Relaxed crystal structures

GdCo2AsN (Cmcm), relaxed in r2SCAN:
{"group": "Cmcm", "cell": {"a": 3.573, "b": 11.035, "c": 6.87}, "sites": [["Gd", "4c", 0, 0.4632, 0.25], ["Co", "8f", 0, 0.1657, 0.0504], ["As", "4c", 0, 0.7336, 0.25], ["N", "4a", 0, 0, 0]]}

V3AsN (Cmcm), relaxed in r2SCAN:
{"group": "Cmcm", "cell": {"a": 3.239, "b": 9.996, "c": 7.494}, "sites": [["V", "4c", 0, 0.9565, 0.25], ["V", "8f", 0, 0.6201, 0.0519], ["As", "4c", 0, 0.2588, 0.25], ["N", "4a", 0, 0, 0]]}

Ca3AsN (Cmcm), relaxed in r2SCAN:
{"group": "Cmcm", "cell": {"a": 3.865, "b": 12.34, "c": 9.125}, "sites": [["Ca", "4c", 0, 0.9296, 0.25], ["Ca", "8f", 0, 0.6286, 0.05], ["As", "4c", 0, 0.2534, 0.25], ["N", "4a", 0, 0, 0]]}

BaMg2AsN (Cmcm), relaxed in r2SCAN:
{"group": "Cmcm", "cell": {"a": 4.159, "b": 12.88, "c": 7.795}, "sites": [["Ba", "4c", 0, 0.4575, 0.25], ["Mg", "8f", 0, 0.1499, 0.0534], ["As", "4c", 0, 0.7284, 0.25], ["N", "4a", 0, 0, 0]]}

LaCo2AsN (Cmcm), relaxed in r2SCAN:
{"group": "Cmcm", "cell": {"a": 3.768, "b": 11.084, "c": 7.001}, "sites": [["La", "4c", 0, 0.4581, 0.25], ["Co", "8f", 0, 0.1671, 0.0522], ["As", "4c", 0, 0.7306, 0.25], ["N", "4a", 0, 0, 0]]}

ThCo2CAs (Cmcm), relaxed in r2SCAN:
{"group": "Cmcm", "cell": {"a": 3.87, "b": 10.971, "c": 6.88}, "sites": [["Th", "4c", 0, 0.448, 0.25], ["Co", "8f", 0, 0.1624, 0.0533], ["As", "4c", 0, 0.7244, 0.25], ["C", "4a", 0, 0, 0]]}

LaMn2AsN (Cmcm), relaxed in r2SCAN:
{"group": "Cmcm", "cell": {"a": 3.823, "b": 11.643, "c": 7.443}, "sites": [["La", "4c", 0, 0.4607, 0.25], ["Mn", "8f", 0, 0.1611, 0.0554], ["As", "4c", 0, 0.7373, 0.25], ["N", "4a", 0, 0, 0]]}

BaMn2AsN (Cmcm), relaxed in r2SCAN:
{"group": "Cmcm", "cell": {"a": 4.174, "b": 12.028, "c": 7.498}, "sites": [["Ba", "4c", 0, 0.4515, 0.25], ["Mn", "8f", 0, 0.1536, 0.0594], ["As", "4c", 0, 0.7283, 0.25], ["N", "4a", 0, 0, 0]]}

YbMn2AsN (Cmcm), relaxed in r2SCAN:
{"group": "Cmcm", "cell": {"a": 3.677, "b": 11.512, "c": 7.229}, "sites": [["Yb", "4c", 0, 0.466, 0.25], ["Mn", "8f", 0, 0.1592, 0.0526], ["As", "4c", 0, 0.7388, 0.25], ["N", "4a", 0, 0, 0]]}

EuMn2AsN (Cmcm), relaxed in r2SCAN:
{"group": "Cmcm", "cell": {"a": 3.831, "b": 11.585, "c": 7.354}, "sites": [["Eu", "4c", 0, 0.4611, 0.25], ["Mn", "8f", 0, 0.1591, 0.0541], ["As", "4c", 0, 0.7354, 0.25], ["N", "4a", 0, 0, 0]]}

ThCo2AsN (Cmcm), relaxed in r2SCAN:
{"group": "Cmcm", "cell": {"a": 3.562, "b": 11.515, "c": 7.061}, "sites": [["Th", "4c", 0, 0.4716, 0.25], ["Co", "8f", 0, 0.1744, 0.052], ["As", "4c", 0, 0.7392, 0.25], ["N", "4a", 0, 0, 0]]}

ThCoAsN (P4/nmm), relaxed in r2SCAN:
{"group": "P4/nmm", "origin": 2, "cell": {"a": 4.053, "c": 8.316}, "sites": [["Th", "2c", 0.25, 0.25, 0.1397], ["Co", "2b", 0.75, 0.25, 0.5], ["As", "2c", 0.25, 0.25, 0.6358], ["N", "2a", 0.75, 0.25, 0]]}

UCo2AsN (Cmcm), relaxed in r2SCAN:
{"group": "Cmcm", "cell": {"a": 3.574, "b": 11.143, "c": 6.69}, "sites": [["U", "4c", 0, 0.4647, 0.25], ["Co", "8f", 0, 0.1654, 0.0533], ["As", "4c", 0, 0.7351, 0.25], ["N", "4a", 0, 0, 0]]}
